Relaxed surfaces of MgPd2Al (I4/mmm)

Miller indices refer to the conventional cell with roughly a = 4.3 Å, c = 12.5 Å. A slab's termination, or an adsorbate's site, needn't be the most stable one. Unless it was free, the lattice is the bulk crystal's, which may come from another functional.

A (114) slab (8 Al, 8 Mg and 16 Pd atoms), relaxed in RPBE:
32
Lattice="6.2854 0 0 3.1427 8.9242 0 0 0 21.0274" pbc="T T F"
Mg 6.285 1.203 6.965
Mg 3.143 5.72 6.96
Al 3.143 1.221 7.288
Pd 1.64 3.442 7.286
Pd 4.645 3.442 7.286
Al 6.285 5.638 7.269
Pd 4.807 7.902 7.311
Pd 7.763 7.902 7.311
Al 3.143 7.867 9.324
Pd 1.504 1.174 9.42
Pd 4.781 1.174 9.42
Al 3.143 3.41 9.404
Mg 6.285 3.436 9.368
Pd 4.675 5.654 9.435
Pd 7.895 5.654 9.435
Mg 6.285 7.871 9.479
Mg 3.143 1.194 11.548
Pd 1.533 3.411 11.592
Pd 4.753 3.411 11.592
Al 6.285 5.656 11.623
Pd 4.647 7.891 11.607
Pd 7.924 7.891 11.607
Al 6.285 1.198 11.704
Mg 3.143 5.629 11.659
Pd 1.665 1.163 13.717
Pd 4.621 1.163 13.717
Pd 4.783 5.623 13.741
Pd 7.788 5.623 13.741
Al 6.285 7.844 13.739
Al 3.143 3.427 13.758
Mg 6.285 3.346 14.067
Mg 3.143 7.862 14.063

A (114) slab with H added as an adsorbate (8 Al, 1 H, 8 Mg and 16 Pd atoms), relaxed in RPBE with the first 16 atoms held:
33
Lattice="6.2854 0 0 3.1427 8.9242 0 0 0 21.0274" pbc="T T F"
Mg 6.285 1.203 5.715
Mg 3.143 5.72 5.71
Al 3.143 1.221 6.038
Pd 1.64 3.442 6.036
Pd 4.645 3.442 6.036
Al 6.285 5.638 6.019
Pd 4.807 7.902 6.061
Pd 7.763 7.902 6.061
Mg 6.285 3.436 8.118
Al 3.143 7.867 8.074
Pd 1.504 1.174 8.17
Pd 4.781 1.174 8.17
Al 3.143 3.41 8.154
Pd 4.675 5.654 8.185
Pd 7.895 5.654 8.185
Mg 6.285 7.871 8.229
Mg 3.143 1.19 10.349
Pd 1.524 3.406 10.345
Pd 4.761 3.406 10.345
Al 6.285 1.188 10.425
Mg 3.143 5.629 10.409
Al 6.285 5.665 10.382
Pd 4.636 7.896 10.356
Pd 7.934 7.896 10.356
Pd 1.614 1.175 12.548
Pd 4.671 1.175 12.548
Al 3.143 3.434 12.51
Pd 4.776 5.631 12.483
Pd 7.795 5.631 12.483
Al 6.285 7.857 12.47
Mg 6.285 3.392 12.848
Mg 3.143 7.845 12.829
H 6.285 1.186 13.478

A (114) slab with H added as an adsorbate (8 Al, 1 H, 8 Mg and 16 Pd atoms), relaxed in RPBE with the first 16 atoms held:
33
Lattice="6.2854 0 0 3.1427 8.9242 0 0 0 21.0274" pbc="T T F"
Mg 6.285 1.203 5.715
Mg 3.143 5.72 5.71
Al 3.143 1.221 6.038
Pd 1.64 3.442 6.036
Pd 4.645 3.442 6.036
Al 6.285 5.638 6.019
Pd 4.807 7.902 6.061
Pd 7.763 7.902 6.061
Mg 6.285 3.436 8.118
Al 3.143 7.867 8.074
Pd 1.504 1.174 8.17
Pd 4.781 1.174 8.17
Al 3.143 3.41 8.154
Pd 4.675 5.654 8.185
Pd 7.895 5.654 8.185
Mg 6.285 7.871 8.229
Mg 3.143 1.218 10.295
Pd 1.529 3.435 10.342
Pd 4.757 3.435 10.342
Mg 3.143 5.637 10.441
Al 6.285 5.666 10.367
Pd 4.656 7.883 10.367
Pd 7.915 7.883 10.367
Al 6.285 1.207 10.457
Pd 1.658 1.211 12.46
Pd 4.627 1.211 12.46
Al 3.143 3.463 12.507
Al 6.285 7.954 12.475
Pd 4.825 5.692 12.56
Pd 7.746 5.692 12.56
Mg 6.285 3.357 12.835
Mg 3.143 7.923 12.817
H 6.285 5.346 13.609

A (114) slab with H added as an adsorbate (8 Al, 1 H, 8 Mg and 16 Pd atoms), relaxed in RPBE with the first 16 atoms held:
33
Lattice="6.2854 0 0 3.1427 8.9242 0 0 0 21.0274" pbc="T T F"
Mg 6.285 1.203 5.715
Mg 3.143 5.72 5.71
Al 3.143 1.221 6.038
Pd 1.64 3.442 6.036
Pd 4.645 3.442 6.036
Al 6.285 5.638 6.019
Pd 4.807 7.902 6.061
Pd 7.763 7.902 6.061
Mg 6.285 3.436 8.118
Al 3.143 7.867 8.074
Pd 1.504 1.174 8.17
Pd 4.781 1.174 8.17
Al 3.143 3.41 8.154
Pd 4.675 5.654 8.185
Pd 7.895 5.654 8.185
Mg 6.285 7.871 8.229
Mg 3.152 1.192 10.299
Pd 1.539 3.406 10.324
Pd 4.64 7.891 10.346
Pd 4.742 3.433 10.375
Mg 3.139 5.626 10.416
Al 6.301 5.665 10.391
Pd 7.924 7.872 10.393
Al 6.284 1.2 10.456
Pd 1.661 1.172 12.444
Pd 4.622 1.203 12.482
Al 3.124 3.41 12.543
Pd 4.816 5.66 12.476
Al 6.289 7.872 12.483
Pd 7.835 5.679 12.567
Mg 6.309 3.374 12.819
Mg 3.153 7.922 12.811
H 2.145 4.51 13.726

A (114) slab with CO added as an adsorbate (8 Al, 1 C, 8 Mg, 1 O and 16 Pd atoms), relaxed in RPBE with the first 16 atoms held:
34
Lattice="6.2854 0 0 3.1427 8.9242 0 0 0 21.0274" pbc="T T F"
Mg 6.285 1.203 5.715
Mg 3.143 5.72 5.71
Al 3.143 1.221 6.038
Pd 1.64 3.442 6.036
Pd 4.645 3.442 6.036
Al 6.285 5.638 6.019
Pd 4.807 7.902 6.061
Pd 7.763 7.902 6.061
Mg 6.285 3.436 8.118
Al 3.143 7.867 8.074
Pd 1.504 1.174 8.17
Pd 4.781 1.174 8.17
Al 3.143 3.41 8.154
Pd 4.675 5.654 8.185
Pd 7.895 5.654 8.185
Mg 6.285 7.871 8.229
Mg 3.149 1.192 10.289
Pd 1.541 3.413 10.328
Pd 7.936 7.886 10.333
Pd 4.763 3.455 10.4
Mg 3.154 5.623 10.428
Al 6.27 5.665 10.395
Pd 4.666 7.842 10.405
Al 6.293 1.186 10.451
Pd 1.666 1.143 12.463
Pd 4.627 1.17 12.46
Al 3.111 3.361 12.484
Pd 7.772 5.618 12.469
Al 6.324 7.873 12.459
Pd 4.757 5.613 12.739
Mg 6.311 3.307 12.804
Mg 3.117 7.903 12.787
C 4.583 5.615 14.675
O 4.517 5.609 15.831

A (114) slab with CO added as an adsorbate (8 Al, 1 C, 8 Mg, 1 O and 16 Pd atoms), relaxed in RPBE with the first 16 atoms held:
34
Lattice="6.2854 0 0 3.1427 8.9242 0 0 0 21.0274" pbc="T T F"
Mg 6.285 1.203 5.715
Mg 3.143 5.72 5.71
Al 3.143 1.221 6.038
Pd 1.64 3.442 6.036
Pd 4.645 3.442 6.036
Al 6.285 5.638 6.019
Pd 4.807 7.902 6.061
Pd 7.763 7.902 6.061
Mg 6.285 3.436 8.118
Al 3.143 7.867 8.074
Pd 1.504 1.174 8.17
Pd 4.781 1.174 8.17
Al 3.143 3.41 8.154
Pd 4.675 5.654 8.185
Pd 7.895 5.654 8.185
Mg 6.285 7.871 8.229
Mg 3.143 1.217 10.285
Al 6.286 5.656 10.35
Al 6.286 1.173 10.443
Pd 1.527 3.441 10.354
Pd 4.76 3.441 10.353
Pd 4.66 7.844 10.374
Pd 7.912 7.844 10.375
Mg 3.143 5.618 10.467
Al 6.286 7.98 12.427
Pd 1.658 1.176 12.452
Pd 4.629 1.176 12.452
Al 3.143 3.419 12.52
Pd 4.861 5.633 12.631
Pd 7.712 5.632 12.632
Mg 6.286 3.262 12.786
Mg 3.144 7.887 12.823
C 6.288 5.555 14.199
O 6.288 5.643 15.372
